Relaxed surfaces of AlRu2O6 (P42/mnm)

Miller indices refer to the conventional cell with roughly a = 4.5 Å, c = 8.9 Å. A slab's termination, or an adsorbate's site, needn't be the most stable one. Unless it was free, the lattice is the bulk crystal's, which may come from another functional.

A (110) slab (8 Al, 48 O and 16 Ru atoms, net moment 1.9 μB), relaxed in r2SCAN:
72
Lattice="6.3993 0 0 0 8.7646 0 0 0 26.7062" pbc="T T F"
O 0 0 7.24
O 0 2.917 7.303
O 0 5.847 7.303
O 1.998 1.393 8.42
O 4.402 1.393 8.42
Ru 0 1.485 8.421
O 1.913 4.382 8.41
O 4.487 4.382 8.41
Ru 0 7.279 8.421
O 1.998 7.371 8.42
O 4.402 7.371 8.42
Al 0 4.382 8.453
Al 3.2 0 8.707
Ru 3.2 2.92 8.687
Ru 3.2 5.845 8.687
O 0 0 9.806
O 0 2.977 9.765
O 0 5.787 9.765
O 3.2 0 10.483
O 3.2 2.963 10.541
O 3.2 5.802 10.541
Al 0 0 11.662
O 1.244 1.43 11.735
O 5.156 1.43 11.735
Ru 0 2.949 11.701
O 1.356 4.382 11.724
O 5.044 4.382 11.724
Ru 0 5.815 11.701
O 1.244 7.335 11.735
O 5.156 7.335 11.735
Ru 3.2 1.454 11.805
Al 3.2 4.382 11.846
Ru 3.2 7.311 11.805
O 3.2 2.971 13.04
O 3.2 5.794 13.04
O 3.2 0 13.127
O 0 0 13.579
O 0 2.971 13.666
O 0 5.794 13.666
Ru 0 1.454 14.901
Al 0 4.382 14.86
Ru 0 7.311 14.901
Al 3.2 0 15.045
O 1.956 1.43 14.971
O 4.443 1.43 14.971
Ru 3.2 2.949 15.005
O 1.844 4.382 14.982
O 4.555 4.382 14.982
Ru 3.2 5.815 15.005
O 1.956 7.335 14.971
O 4.443 7.335 14.971
O 0 0 16.223
O 0 2.963 16.165
O 0 5.802 16.165
O 3.2 0 16.9
O 3.2 2.977 16.942
O 3.2 5.787 16.942
Al 0 0 17.999
Ru 0 2.92 18.02
Ru 0 5.845 18.02
O 1.202 1.393 18.287
O 5.197 1.393 18.287
Ru 3.2 1.485 18.285
O 1.287 4.382 18.296
Al 3.2 4.382 18.253
O 5.112 4.382 18.296
Ru 3.2 7.279 18.285
O 1.202 7.371 18.287
O 5.197 7.371 18.287
O 3.2 2.917 19.404
O 3.2 5.847 19.404
O 3.2 0 19.466

A (103) slab (10 Al, 60 O and 20 Ru atoms), relaxed in r2SCAN:
90
Lattice="4.525 0 0 0 16.1585 0 0 0 25.8063" pbc="T T F"
O 3.634 0.014 7.271
O 3.194 2.737 7.271
O 3.547 5.422 7.295
O 3.153 8.094 7.271
O 3.593 10.816 7.271
O 3.241 13.502 7.295
Ru 4.382 1.54 8.021
Ru 4.395 6.851 8.039
Ru 2.406 9.619 8.021
Ru 2.392 14.93 8.039
Al 2.414 4.156 8.11
Al 4.374 12.235 8.11
O 0.969 3.135 8.638
O 1.293 11.214 8.637
O 1.385 0.385 8.712
O 1.389 5.706 8.675
O 0.878 8.464 8.712
O 0.874 13.785 8.675
O 3.608 1.557 9.739
O 3.181 4.281 9.727
O 3.179 9.636 9.738
O 3.606 12.36 9.727
O 3.643 7.015 9.754
O 3.145 15.094 9.754
Al 2.217 0.469 10.413
Ru 0.057 3.147 10.443
Al 0.045 8.548 10.413
Ru 2.206 11.226 10.443
Ru 2.232 5.839 10.469
Ru 0.031 13.919 10.469
O 1.423 1.977 11.15
O 1.317 7.439 11.143
O 0.839 10.057 11.15
O 0.946 15.518 11.143
O 0.882 4.715 11.245
O 1.38 12.794 11.245
O 3.146 0.496 12.097
O 3.642 8.575 12.097
O 3.688 3.225 12.195
O 3.179 5.849 12.193
O 3.1 11.304 12.195
O 3.609 13.928 12.193
Ru 2.282 2.062 12.918
Al 0 4.754 12.903
Ru 2.243 7.446 12.888
Ru 4.505 10.141 12.918
Al 2.262 12.833 12.903
Ru 0.02 15.525 12.888
O 1.346 3.659 13.613
O 0.837 6.283 13.611
O 0.916 11.738 13.613
O 1.425 14.362 13.611
O 0.883 0.933 13.71
O 1.379 9.012 13.71
O 3.643 4.793 14.561
O 3.145 12.872 14.561
O 3.208 2.069 14.664
O 3.102 7.531 14.656
O 3.579 10.148 14.664
O 3.686 15.61 14.657
Ru 2.293 3.669 15.337
Ru 4.494 11.748 15.337
Al 4.48 0.96 15.393
Ru 4.468 6.361 15.363
Al 2.308 9.039 15.393
Ru 2.319 14.44 15.363
O 0.882 2.493 16.052
O 1.344 5.227 16.079
O 0.917 7.951 16.068
O 1.38 10.573 16.052
O 0.919 13.306 16.079
O 1.346 16.03 16.068
O 3.647 1.044 17.094
O 3.136 3.802 17.131
O 3.14 9.123 17.094
O 3.651 11.882 17.131
O 3.556 6.373 17.169
O 3.232 14.453 17.169
Al 2.111 5.352 17.696
Al 0.151 13.432 17.697
Ru 0.13 2.657 17.768
Ru 0.143 7.968 17.785
Ru 2.133 10.736 17.767
Ru 2.119 16.047 17.785
O 1.372 1.414 18.536
O 0.978 4.086 18.511
O 1.331 6.771 18.535
O 0.891 9.494 18.535
O 1.284 12.165 18.511
O 0.932 14.851 18.535

A (101) slab (6 Al, 36 O and 12 Ru atoms), relaxed in r2SCAN:
54
Lattice="4.525 0 0 0 9.8637 0 0 0 25.324" pbc="T T F"
O 3.736 2.477 6.152
O 3.051 7.409 6.153
O 1.6 0.006 7.157
O 0.662 4.937 7.157
Ru 0.109 3.191 7.343
Ru 2.153 8.123 7.343
O 1.451 2.39 8.428
O 0.811 7.322 8.428
Al 2.166 0.692 8.745
O 3.614 4.067 8.723
Al 0.096 5.624 8.745
O 3.173 8.999 8.723
O 0.907 0.122 9.852
O 1.356 5.054 9.851
O 3.21 1.599 9.955
Ru 2.276 3.322 9.997
O 3.577 6.53 9.955
Ru 4.511 8.254 9.997
O 0.914 2.746 11.236
O 1.349 7.678 11.235
Ru 4.514 1.016 11.338
Ru 2.273 5.948 11.338
O 3.239 4.236 11.458
O 3.549 9.168 11.459
O 1.35 0.352 12.561
O 0.913 5.283 12.561
Al 0 3.636 12.662
Al 2.262 8.568 12.662
O 3.612 1.989 12.763
O 3.175 6.921 12.763
O 1.286 3.036 13.866
O 0.976 7.968 13.865
Ru 2.252 1.325 13.986
Ru 0.011 6.257 13.986
O 3.611 4.526 14.088
O 3.176 9.458 14.089
Ru 2.249 3.95 15.327
Ru 0.014 8.882 15.327
O 0.948 0.742 15.369
O 1.315 5.674 15.369
O 3.169 2.219 15.473
O 3.618 7.151 15.472
Al 4.428 1.649 16.579
O 0.911 3.205 16.601
Al 2.359 6.581 16.579
O 1.352 8.137 16.601
O 3.074 4.883 16.896
O 3.714 9.815 16.896
Ru 4.416 4.081 17.981
Ru 2.372 9.013 17.981
O 3.863 2.335 18.167
O 2.925 7.267 18.167
O 0.789 4.795 19.172
O 1.474 9.727 19.171

A (102) slab (8 Al, 48 O and 16 Ru atoms, net moment 2.1 μB), relaxed in r2SCAN with the first 29 atoms held:
72
Lattice="4.525 0 0 0 12.5984 0 0 0 27.3662" pbc="T T F"
O 0.95 0.481 11.214
Ru 2.262 8.722 11.332
O 3.648 4.478 11.463
O 1.386 10.412 11.817
O 3.139 1.783 11.932
Al 0 6.097 11.875
O 0.877 7.716 12.286
Ru 2.262 3.473 12.417
O 3.575 11.714 12.536
O 1.312 5.155 12.788
Ru 0 0.797 12.906
O 3.139 9.152 13.037
O 0.877 2.487 13.391
Al 2.262 10.771 13.449
O 3.648 6.457 13.506
O 1.386 12.39 13.86
Ru 0 8.147 13.991
O 3.213 3.79 14.11
O 0.95 9.829 14.362
Ru 2.262 5.471 14.48
O 3.648 1.228 14.611
Al 0 2.847 15.023
O 1.386 7.161 14.965
O 3.139 11.131 15.08
O 0.877 4.466 15.434
Ru 2.262 0.223 15.565
O 3.575 8.464 15.684
O 1.312 1.904 15.936
Ru 0 10.145 16.054
O 3.443 0.555 7.13
O 3.387 10.317 7.706
O 0.487 3.454 7.781
Ru 0.045 1.714 7.896
O 3.607 7.691 8.321
Ru 2.419 11.758 8.278
O 1.426 0.911 8.752
Al 4.392 9.233 8.827
O 3.111 5.068 8.854
O 0.949 10.894 9.11
O 3.526 2.369 9.347
Ru 2.386 6.687 9.299
O 1.319 8.396 9.561
Ru 4.461 4.063 9.729
O 3.207 12.415 9.89
O 0.864 5.748 10.201
Al 2.263 1.421 10.354
O 3.628 9.711 10.384
O 1.387 3.047 10.672
Ru 0.039 11.372 10.853
O 3.194 7.038 10.971
O 3.117 5.931 16.165
O 0.904 11.821 16.486
Al 2.318 7.524 16.626
O 3.593 3.222 16.661
O 1.396 9.134 17.002
Ru 4.448 4.88 17.077
O 3.186 0.561 17.353
O 0.972 6.561 17.506
Ru 2.171 2.184 17.789
O 3.664 10.63 17.785
Al 0.113 12.245 18.043
O 1.224 3.915 18.065
O 3.202 7.942 18.277
O 0.878 1.159 18.589
Ru 2.158 9.634 18.65
O 3.561 5.321 18.782
O 1.29 11.165 19.08
Ru 0.178 6.945 19.175
O 2.816 2.806 19.449
Al 2.182 4.485 19.427
O 0.959 8.557 19.665
O 1.264 5.785 20.196

A (102) slab (8 Al, 48 O and 16 Ru atoms), relaxed in r2SCAN:
72
Lattice="4.525 0 0 0 12.5984 0 0 0 27.264" pbc="T T F"
O 3.376 10.461 7.151
O 3.528 7.759 7.671
O 1.75 0.794 7.784
Ru 2.275 11.689 7.847
O 3.147 5.073 8.204
Al 4.335 9.208 8.316
O 0.847 10.826 8.616
O 3.643 2.455 8.712
Ru 2.374 6.69 8.67
O 1.266 8.364 9.01
Ru 4.407 4.009 9.174
O 3.232 12.384 9.359
Al 2.329 1.415 9.588
O 0.873 5.717 9.564
O 3.562 9.707 9.855
O 1.404 3.003 9.995
O 3.168 7.037 10.347
Ru 0.017 11.348 10.363
O 0.977 0.458 10.569
O 3.646 4.457 10.842
Ru 2.182 8.712 10.802
Al 0.032 6.085 11.233
O 3.158 1.75 11.26
O 1.357 10.392 11.318
Ru 2.236 3.422 11.738
O 0.825 7.698 11.69
O 3.563 11.702 12.006
O 1.321 5.129 12.133
Ru 0.005 0.787 12.282
O 3.084 9.126 12.495
O 0.859 2.487 12.718
O 3.633 6.436 12.876
Al 2.238 10.743 12.936
O 1.383 12.391 13.294
O 3.152 3.784 13.438
Ru 4.492 8.122 13.416
Ru 2.23 5.495 13.849
O 0.889 9.833 13.828
O 3.645 1.227 13.972
Al 4.501 2.874 14.33
O 1.371 7.182 14.39
O 3.122 11.131 14.548
O 0.822 4.491 14.771
Ru 2.267 0.232 14.984
O 3.584 8.488 15.133
O 1.3 1.915 15.26
Ru 4.498 10.195 15.528
O 3.087 5.919 15.576
O 3.62 3.225 15.948
Al 2.295 7.533 16.032
O 0.896 11.867 16.005
O 1.384 9.16 16.424
Ru 4.444 4.906 16.463
O 3.24 0.561 16.696
Ru 2.279 2.269 16.903
O 0.905 6.58 16.918
O 3.666 10.614 17.271
O 1.299 3.91 17.411
O 3.135 7.9 17.701
Al 0.067 12.203 17.678
O 0.97 1.233 17.907
Ru 2.144 9.608 18.092
O 3.528 5.253 18.256
Ru 0.111 6.927 18.595
O 1.38 11.162 18.554
O 3.109 2.792 18.65
Al 2.072 4.409 18.949
O 0.884 8.544 19.061
Ru 0.013 1.928 19.419
O 4.013 0.225 19.482
O 1.265 5.858 19.595
O 1.113 3.156 20.114

A (201) slab (10 Al, 60 O and 20 Ru atoms), relaxed in r2SCAN:
90
Lattice="4.525 0 0 0 18.1038 0 0 0 26.6864" pbc="T T F"
O 3.707 3.72 6.713
O 0.65 6.321 7.131
Ru 0.102 4.67 7.71
O 0.694 9.016 7.834
O 3.072 16.926 7.851
O 1.609 1.456 8.24
Al 0.097 7.39 8.502
O 0.855 11.856 8.608
Ru 2.158 17.905 8.825
O 1.442 4.082 8.932
O 3.617 5.828 8.865
Ru 0.122 10.167 9.118
O 0.694 14.713 9.321
O 3.575 8.517 9.541
Al 2.159 2.501 9.629
O 1.361 7.028 9.726
Ru 0.134 13.056 9.881
O 3.171 0.97 9.971
O 0.797 17.357 10.037
Ru 2.274 5.347 10.242
O 3.56 11.433 10.266
O 1.397 9.908 10.495
O 3.207 3.649 10.603
Al 0.083 15.76 10.703
O 0.906 2.175 10.842
Ru 2.287 8.229 10.965
O 3.563 14.294 11.04
O 1.395 12.651 11.234
Ru 4.509 0.514 11.369
O 3.219 6.575 11.475
O 0.903 5.048 11.586
Al 2.36 11.067 11.644
O 3.569 16.929 11.685
O 1.319 15.487 11.937
Ru 4.506 3.382 12.082
O 3.235 9.5 12.129
O 0.925 7.846 12.324
Ru 2.311 13.887 12.464
O 3.547 1.73 12.595
O 1.353 0.195 12.71
Al 4.519 6.246 12.769
O 3.239 12.212 12.833
O 1.049 10.715 12.963
O 3.605 4.653 13.248
Ru 2.294 16.641 13.185
O 1.343 2.993 13.431
Ru 0.032 9.109 13.493
O 3.312 15.035 13.716
O 0.977 13.539 13.846
Al 2.257 1.4 13.911
O 3.615 7.452 13.97
O 1.285 5.916 14.084
Ru 0.048 11.864 14.215
O 3.187 17.903 14.355
Ru 2.244 4.264 14.597
O 0.972 16.251 14.55
O 3.582 10.264 14.742
O 1.307 8.822 14.994
Al 0.097 14.683 15.035
O 3.165 2.598 15.093
O 0.956 1.072 15.205
Ru 2.246 7.133 15.31
O 3.657 13.1 15.445
O 1.3 11.457 15.639
Ru 0.025 17.521 15.714
O 3.168 5.472 15.837
Al 2.346 9.991 15.975
O 0.944 3.998 16.076
O 3.659 15.842 16.184
Ru 0.011 2.3 16.438
O 1.297 14.318 16.413
O 3.059 8.394 16.642
O 0.909 6.677 16.708
Ru 2.396 12.694 16.798
O 3.624 0.619 16.953
Al 4.421 5.146 17.049
O 1.312 17.233 17.138
O 2.956 11.038 17.357
Ru 2.385 15.583 17.561
O 3.705 3.565 17.747
O 1.355 1.819 17.814
Ru 4.42 7.846 17.854
O 3.118 13.895 18.071
Al 2.36 0.257 18.177
O 3.87 6.191 18.438
O 0.809 8.824 18.829
O 2.957 16.735 18.845
Ru 2.365 2.977 18.969
O 2.913 1.326 19.548
O 1.444 3.926 19.966

A (001) slab (8 Al, 48 O and 16 Ru atoms, net moment 1.4 μB), relaxed in r2SCAN:
72
Lattice="4.525 0 0 0 9.05 0 0 0 31.9491" pbc="T T F"
O 1.237 3.302 7.136
O 3.288 5.748 7.136
Al 0 4.525 7.504
O 0.877 0.999 8.625
Ru 2.05 2.395 8.628
Ru 2.475 6.655 8.628
O 3.648 8.051 8.625
O 3.578 3.632 8.726
O 0.947 5.418 8.726
Ru 0 0 9.944
O 3.094 1.374 10.081
O 1.431 7.676 10.081
O 1.371 3.136 10.22
Ru 0 4.525 10.245
O 3.154 5.914 10.22
O 0.875 0.874 11.529
O 3.65 8.176 11.529
Al 2.269 2.152 11.571
O 3.56 3.547 11.619
O 0.965 5.503 11.619
Al 2.256 6.898 11.571
Ru 0 0 13.047
O 3.115 1.354 13.02
O 1.371 3.108 12.995
Ru 0 4.525 13.04
O 3.154 5.942 12.995
O 1.41 7.696 13.02
Ru 2.251 2.264 14.536
O 3.64 3.651 14.548
O 0.885 5.399 14.548
Ru 2.274 6.786 14.536
O 0.874 0.889 14.559
O 3.651 8.161 14.559
Al 0 0 15.977
O 3.211 1.31 15.975
O 1.314 3.215 15.975
Al 0 4.525 15.972
O 3.211 5.835 15.975
O 1.314 7.74 15.975
O 0.885 0.874 17.401
Ru 2.274 2.261 17.413
O 3.651 3.636 17.39
O 0.874 5.414 17.39
Ru 2.251 6.789 17.413
O 3.64 8.176 17.401
Ru 0 0 18.909
O 1.41 3.171 18.929
Ru 0 4.525 18.902
O 3.115 5.879 18.929
O 3.154 1.417 18.954
O 1.371 7.632 18.954
O 0.965 0.978 20.33
O 3.56 8.072 20.33
Al 2.256 2.373 20.378
O 3.65 3.651 20.42
O 0.875 5.399 20.42
Al 2.269 6.677 20.378
Ru 0 0 21.704
O 3.154 1.389 21.729
O 1.371 7.661 21.729
O 1.431 3.151 21.868
O 3.094 5.899 21.868
Ru 0 4.525 22.005
O 0.947 0.893 23.223
O 3.578 8.157 23.223
Ru 2.475 2.13 23.321
O 3.648 3.526 23.324
O 0.877 5.524 23.324
Ru 2.05 6.92 23.321
Al 0 0 24.446
O 3.288 1.223 24.814
O 1.237 7.827 24.814

A (100) slab (6 Al, 36 O and 12 Ru atoms), relaxed in r2SCAN:
54
Lattice="4.525 0 0 0 8.7646 0 0 0 27.6326" pbc="T T F"
O 1.494 0 7.194
O 1.607 2.963 7.218
O 1.607 5.801 7.218
Ru 2.161 1.505 8.171
Ru 2.161 7.259 8.171
Al 2.185 4.382 8.27
O 3.234 0 8.986
O 3.221 2.987 8.986
O 3.221 5.777 8.986
O 0.878 1.408 9.55
O 0.919 4.382 9.526
O 0.878 7.357 9.55
Al 4.434 0 10.422
Ru 4.519 2.903 10.439
Ru 4.519 5.862 10.439
O 3.578 1.397 11.282
O 3.576 4.382 11.333
O 3.578 7.368 11.282
O 1.25 0 11.74
O 1.355 2.948 11.814
O 1.355 5.817 11.814
Ru 2.227 1.426 12.694
Al 2.258 4.382 12.658
Ru 2.227 7.339 12.694
O 3.121 2.955 13.537
O 3.121 5.81 13.537
O 3.193 0 13.646
O 0.931 4.382 13.986
O 0.859 1.428 14.095
O 0.859 7.337 14.095
Ru 4.49 2.957 14.939
Ru 4.49 5.808 14.939
Al 4.52 0 14.974
O 3.617 1.434 15.819
O 3.617 7.33 15.819
O 3.513 4.382 15.893
O 1.314 0 16.3
O 1.315 2.986 16.351
O 1.315 5.779 16.351
Ru 2.256 1.479 17.194
Al 2.171 4.382 17.211
Ru 2.256 7.285 17.194
O 3.182 0 18.106
O 3.14 2.975 18.083
O 3.14 5.79 18.083
O 0.959 1.395 18.647
O 0.971 4.382 18.646
O 0.959 7.369 18.647
Al 4.447 0 19.363
Ru 4.424 2.877 19.462
Ru 4.424 5.888 19.462
O 3.869 1.419 20.415
O 3.756 4.382 20.438
O 3.869 7.345 20.415
